Relaxed structures from a DFT study of XeF2 adsorbed on amorphous Al2O3 with 7.2 OH per nm²

They can include metastable forms and reference structures, such as a clean host or a free molecule. Learned potentials proposed many of the starting structures, and made any amorphous part.

A slab (Al36F2H14O61Xe), relaxed in r2SCAN+rVV10 with the first 52 atoms held:
114
Lattice="10.3634 0 0 -0.0736 10.699 0 0 0 33" pbc="T T F"
H 0.559 4.656 5
H 9.607 0.713 5.199
H 5.632 10.403 5.731
O 0.467 5.129 5.829
O 9.748 10.666 5.761
H 9.216 6.821 6.071
O 5.081 10.394 6.52
H 5.85 3.325 6.611
H 1.074 0.032 6.696
O 8.667 6.339 6.703
O 9.895 2.857 6.856
O 7.309 9.059 6.923
O 7.394 1.112 7.008
O 5.21 2.731 7.013
O 2.407 3.369 7.13
Al 9.449 4.684 7.081
Al 1.776 5.05 7.104
O 2.843 6.349 7.106
Al 8.641 10.293 7.097
O 1.708 0.529 7.281
Al 1.059 2.227 7.485
Al 5.694 1.061 7.626
O 7.882 4.029 7.639
O 9.609 8.793 7.656
Al 5.698 9.097 7.78
Al 8.473 2.212 7.85
Al 8.071 7.673 7.858
O 3.776 9.044 8.201
Al 3.864 3.176 8.336
O 0.419 4.942 8.326
O 9.387 0.712 8.424
Al 3.141 7.388 8.432
O 4.031 1.361 8.509
O 6.329 7.542 8.528
Al 2.936 10.63 8.5
O 5.972 10.427 8.972
Al 6.879 4.149 9.114
O 0.801 2.328 9.245
O 5.134 4.168 9.174
Al 10.305 8.272 9.16
O 1.593 7.613 9.329
O 9.011 7.104 9.36
O 7.605 2.534 9.503
O 2.728 4.054 9.619
Al 0.226 0.58 9.739
O 4.096 6.629 9.674
Al 0.954 4.024 9.782
O 1.936 10.629 9.955
O 7.274 5.504 10.122
Al 5.875 6.843 10.183
O 9.971 9.604 10.252
Al 4.009 4.947 10.604
Al 5.898 10.123 10.643
Al 8.885 5.94 10.72
O 10.043 4.546 10.952
Al 8.032 1.82 11.086
Al 1.992 7.264 11.079
O 9.753 1.322 11.213
O 6.38 8.448 11.194
O 4.396 10.526 11.503
O 6.893 0.565 11.582
O 2.476 5.645 11.561
O 5.234 5.974 11.61
O 0.267 7.425 11.657
Al 2.556 10.393 11.688
O 4.532 3.557 11.755
Al 10.099 9.126 11.897
O 2.745 8.527 12.061
O 7.691 3.124 12.204
O 2.314 1.427 12.325
O 8.596 5.94 12.54
O 0.887 10.223 12.536
Al 0.407 1.207 12.712
Al 3.505 2.59 12.826
Al 6.039 3.33 12.766
Al 9.596 4.362 12.819
Al 7.069 8.48 12.871
Al 5.348 0.229 13.041
O 8.816 8.644 12.967
O 0.27 2.916 13.35
Al 2.26 5.338 13.301
Al 5.143 6.116 13.309
Al 9.958 7.015 13.431
O 5.085 1.907 13.492
O 0.543 5.495 13.522
H 1.208 3.257 13.654
O 2.623 3.728 13.791
O 6.467 7.155 13.842
O 6.611 9.971 13.791
O 9.419 0.905 13.932
O 6.041 4.694 13.883
O 3.499 6.546 13.864
Al 2.865 8.313 13.927
O 3.873 9.988 13.912
O 1.001 8.038 14.165
Al 7.6 5.627 14.346
O 8.657 4.147 14.413
Al 8.041 10.657 14.625
Al 9.186 2.507 14.869
O 8.933 6.804 14.943
H 3.831 10.141 14.87
H 0.753 8.497 14.974
O 7.607 1.563 15.328
H 8.699 7.663 15.344
O 3.105 8.544 15.695
O 8.48 9.467 15.828
H 6.922 1.815 15.947
F 6.856 5.724 16.128
O 10.145 2.407 16.292
H 2.702 7.902 16.28
H 9.025 9.792 16.549
H 0.329 3.143 16.56
Xe 6.022 7.521 16.92
F 5.336 9.14 17.761

A slab (Al36F2H14O61Xe), relaxed in r2SCAN+rVV10 with the first 52 atoms held:
114
Lattice="10.3634 0 0 -0.0736 10.699 0 0 0 33" pbc="T T F"
H 0.559 4.656 5
H 9.607 0.713 5.199
H 5.632 10.403 5.731
O 0.467 5.129 5.829
O 9.748 10.666 5.761
H 9.216 6.821 6.071
O 5.081 10.394 6.52
H 5.85 3.325 6.611
H 1.074 0.032 6.696
O 8.667 6.339 6.703
O 9.895 2.857 6.856
O 7.309 9.059 6.923
O 7.394 1.112 7.008
O 5.21 2.731 7.013
O 2.407 3.369 7.13
Al 9.449 4.684 7.081
Al 1.776 5.05 7.104
O 2.843 6.349 7.106
Al 8.641 10.293 7.097
O 1.708 0.529 7.281
Al 1.059 2.227 7.485
Al 5.694 1.061 7.626
O 7.882 4.029 7.639
O 9.609 8.793 7.656
Al 5.698 9.097 7.78
Al 8.473 2.212 7.85
Al 8.071 7.673 7.858
O 3.776 9.044 8.201
Al 3.864 3.176 8.336
O 0.419 4.942 8.326
O 9.387 0.712 8.424
Al 3.141 7.388 8.432
O 4.031 1.361 8.509
O 6.329 7.542 8.528
Al 2.936 10.63 8.5
O 5.972 10.427 8.972
Al 6.879 4.149 9.114
O 0.801 2.328 9.245
O 5.134 4.168 9.174
Al 10.305 8.272 9.16
O 1.593 7.613 9.329
O 9.011 7.104 9.36
O 7.605 2.534 9.503
O 2.728 4.054 9.619
Al 0.226 0.58 9.739
O 4.096 6.629 9.674
Al 0.954 4.024 9.782
O 1.936 10.629 9.955
O 7.274 5.504 10.122
Al 5.875 6.843 10.183
O 9.971 9.604 10.252
Al 4.009 4.947 10.604
Al 5.891 10.121 10.642
Al 8.889 5.933 10.698
O 10.053 4.549 10.951
Al 8.016 1.814 11.086
Al 1.988 7.269 11.086
O 9.743 1.321 11.219
O 6.372 8.445 11.189
O 4.391 10.529 11.497
O 6.901 0.546 11.571
O 2.473 5.649 11.569
O 5.24 5.964 11.614
O 0.27 7.433 11.673
Al 2.554 10.39 11.698
O 4.508 3.569 11.776
Al 10.086 9.131 11.896
O 2.736 8.53 12.068
O 7.632 3.115 12.184
O 2.306 1.422 12.336
O 8.611 5.935 12.506
O 0.876 10.219 12.542
Al 0.397 1.201 12.72
Al 3.488 2.589 12.841
Al 6.01 3.328 12.782
Al 9.672 4.367 12.806
Al 7.06 8.507 12.869
Al 5.325 0.226 13.049
O 8.81 8.626 12.961
O 0.292 2.915 13.33
Al 2.266 5.357 13.315
Al 5.133 6.132 13.315
O 5.067 1.907 13.496
O 0.544 5.511 13.536
Al 9.962 7.046 13.459
H 1.234 3.252 13.656
O 2.611 3.737 13.802
O 6.484 7.146 13.804
O 6.603 9.988 13.78
O 6.05 4.713 13.914
O 3.505 6.563 13.864
Al 2.845 8.325 13.94
O 3.841 9.991 13.905
O 9.422 0.911 13.971
Al 7.642 5.639 14.09
O 0.991 8.034 14.199
O 8.647 4.148 14.336
Al 8.03 10.64 14.662
H 3.751 10.279 14.834
Al 9.136 2.52 14.854
O 8.855 6.752 14.938
H 0.964 8.027 15.167
O 7.585 1.563 15.336
H 8.574 7.604 15.341
O 2.894 8.46 15.729
O 8.43 9.397 15.797
H 6.901 1.789 15.966
H 3.665 8.142 16.198
F 3.539 0.659 16.284
O 10.114 2.59 16.272
H 0.08 3.451 16.531
H 8.934 9.649 16.579
Xe 1.679 0.287 17.011
F 10.146 10.595 17.748

A slab (Al36F2H14O61Xe), relaxed in r2SCAN+rVV10 with the first 52 atoms held:
114
Lattice="10.3634 0 0 -0.0736 10.699 0 0 0 33" pbc="T T F"
H 0.559 4.656 5
H 9.607 0.713 5.199
H 5.632 10.403 5.731
O 0.467 5.129 5.829
O 9.748 10.666 5.761
H 9.216 6.821 6.071
O 5.081 10.394 6.52
H 5.85 3.325 6.611
H 1.074 0.032 6.696
O 8.667 6.339 6.703
O 9.895 2.857 6.856
O 7.309 9.059 6.923
O 7.394 1.112 7.008
O 5.21 2.731 7.013
O 2.407 3.369 7.13
Al 9.449 4.684 7.081
Al 1.776 5.05 7.104
O 2.843 6.349 7.106
Al 8.641 10.293 7.097
O 1.708 0.529 7.281
Al 1.059 2.227 7.485
Al 5.694 1.061 7.626
O 7.882 4.029 7.639
O 9.609 8.793 7.656
Al 5.698 9.097 7.78
Al 8.473 2.212 7.85
Al 8.071 7.673 7.858
O 3.776 9.044 8.201
Al 3.864 3.176 8.336
O 0.419 4.942 8.326
O 9.387 0.712 8.424
Al 3.141 7.388 8.432
O 4.031 1.361 8.509
O 6.329 7.542 8.528
Al 2.936 10.63 8.5
O 5.972 10.427 8.972
Al 6.879 4.149 9.114
O 0.801 2.328 9.245
O 5.134 4.168 9.174
Al 10.305 8.272 9.16
O 1.593 7.613 9.329
O 9.011 7.104 9.36
O 7.605 2.534 9.503
O 2.728 4.054 9.619
Al 0.226 0.58 9.739
O 4.096 6.629 9.674
Al 0.954 4.024 9.782
O 1.936 10.629 9.955
O 7.274 5.504 10.122
Al 5.875 6.843 10.183
O 9.971 9.604 10.252
Al 4.009 4.947 10.604
Al 8.898 5.933 10.681
Al 5.898 10.124 10.653
O 10.01 4.507 10.879
Al 8.045 1.814 11.08
Al 1.994 7.254 11.108
O 9.741 1.291 11.204
O 6.371 8.449 11.214
O 4.401 10.55 11.518
O 6.884 0.593 11.57
O 5.266 5.956 11.597
O 0.287 7.438 11.635
O 4.565 3.566 11.746
O 2.511 5.667 11.711
Al 2.554 10.406 11.668
Al 10.117 9.134 11.903
O 2.762 8.565 12.014
O 7.725 3.143 12.215
O 2.312 1.439 12.284
O 8.61 5.957 12.426
O 0.911 10.228 12.532
Al 0.39 1.213 12.723
Al 3.537 2.557 12.748
Al 9.487 4.304 12.729
Al 6.057 3.341 12.8
Al 7.098 8.465 12.907
O 8.841 8.621 12.958
Al 5.374 0.223 13.06
O 0.106 2.878 13.311
Al 5.242 6.13 13.311
O 0.449 5.424 13.375
Al 9.872 6.985 13.372
O 5.094 1.909 13.472
H 1.618 3.323 13.714
O 2.566 3.674 13.713
Al 2.203 5.447 13.672
O 3.615 6.642 13.741
O 6.655 9.992 13.777
O 6.028 4.678 13.926
O 6.529 7.144 13.88
Al 2.89 8.342 13.857
O 3.908 9.976 13.946
O 9.485 0.787 13.995
O 1.068 7.892 14.096
O 8.586 4.157 14.38
Al 9.268 2.485 14.742
Al 7.507 5.637 14.736
Al 8.065 10.621 14.719
O 8.968 6.767 14.941
H 3.958 10.048 14.913
H 0.993 7.785 15.055
O 7.7 1.591 15.336
F 1.99 5.616 15.388
H 8.728 7.602 15.397
O 3.137 8.381 15.648
O 8.411 9.371 15.856
H 7.05 1.923 15.96
H 3.037 7.526 16.083
O 10.179 2.746 16.209
H 0.479 3.444 16.244
F 6.925 5.582 16.3
H 8.791 9.555 16.715
Xe 4.498 3.063 16.922

A slab (Al36F2H14O61Xe), relaxed in r2SCAN+rVV10 with the first 52 atoms held:
114
Lattice="10.3634 0 0 -0.0736 10.699 0 0 0 33" pbc="T T F"
H 0.559 4.656 5
H 9.607 0.713 5.199
H 5.632 10.403 5.731
O 0.467 5.129 5.829
O 9.748 10.666 5.761
H 9.216 6.821 6.071
O 5.081 10.394 6.52
H 5.85 3.325 6.611
H 1.074 0.032 6.696
O 8.667 6.339 6.703
O 9.895 2.857 6.856
O 7.309 9.059 6.923
O 7.394 1.112 7.008
O 5.21 2.731 7.013
O 2.407 3.369 7.13
Al 9.449 4.684 7.081
Al 1.776 5.05 7.104
O 2.843 6.349 7.106
Al 8.641 10.293 7.097
O 1.708 0.529 7.281
Al 1.059 2.227 7.485
Al 5.694 1.061 7.626
O 7.882 4.029 7.639
O 9.609 8.793 7.656
Al 5.698 9.097 7.78
Al 8.473 2.212 7.85
Al 8.071 7.673 7.858
O 3.776 9.044 8.201
Al 3.864 3.176 8.336
O 0.419 4.942 8.326
O 9.387 0.712 8.424
Al 3.141 7.388 8.432
O 4.031 1.361 8.509
O 6.329 7.542 8.528
Al 2.936 10.63 8.5
O 5.972 10.427 8.972
Al 6.879 4.149 9.114
O 0.801 2.328 9.245
O 5.134 4.168 9.174
Al 10.305 8.272 9.16
O 1.593 7.613 9.329
O 9.011 7.104 9.36
O 7.605 2.534 9.503
O 2.728 4.054 9.619
Al 0.226 0.58 9.739
O 4.096 6.629 9.674
Al 0.954 4.024 9.782
O 1.936 10.629 9.955
O 7.274 5.504 10.122
Al 5.875 6.843 10.183
O 9.971 9.604 10.252
Al 4.009 4.947 10.604
Al 5.912 10.147 10.646
Al 8.883 5.964 10.686
O 9.994 4.57 10.87
Al 8.081 1.798 11.078
Al 1.979 7.261 11.079
O 9.765 1.254 11.243
O 6.387 8.459 11.179
O 4.415 10.505 11.512
O 6.901 0.598 11.575
O 2.436 5.638 11.566
O 5.222 5.984 11.622
O 4.58 3.556 11.749
O 0.243 7.395 11.671
Al 2.572 10.385 11.684
Al 10.089 9.133 11.909
O 2.742 8.512 12.056
O 7.766 3.189 12.17
O 2.396 1.391 12.314
O 8.563 5.883 12.512
Al 9.472 4.187 12.623
O 0.918 10.184 12.554
Al 0.493 1.17 12.84
Al 3.534 2.589 12.83
Al 6.073 3.328 12.758
Al 7.041 8.519 12.855
O 0.32 2.949 12.961
O 8.793 8.591 12.958
Al 5.317 0.228 13.069
Al 2.21 5.336 13.31
Al 5.081 6.127 13.321
H 1.164 3.27 13.39
Al 9.951 6.968 13.434
O 5.142 1.923 13.496
O 0.459 5.395 13.587
O 2.687 3.763 13.76
O 6.433 7.174 13.803
O 6.608 9.996 13.791
O 9.389 0.802 13.945
O 6.093 4.727 13.882
O 3.453 6.556 13.872
Al 2.823 8.327 13.928
O 3.867 9.988 13.916
Al 7.584 5.746 14.081
O 0.96 7.967 14.163
O 8.579 4.063 14.343
Al 8.054 10.536 14.681
F 1.099 1.554 14.834
O 8.846 6.701 14.941
H 3.815 10.098 14.882
H 0.801 8.317 15.049
H 10.314 4.381 15.063
Al 9.81 1.807 15.432
O 9.569 3.792 15.378
H 8.624 7.579 15.353
O 2.965 8.609 15.68
O 8.528 9.208 15.73
O 7.963 1.298 15.759
H 2.915 7.872 16.288
H 8.741 9.409 16.643
H 7.637 1.331 16.66
F 10.166 1.71 17.067
Xe 2.077 4.925 17.16
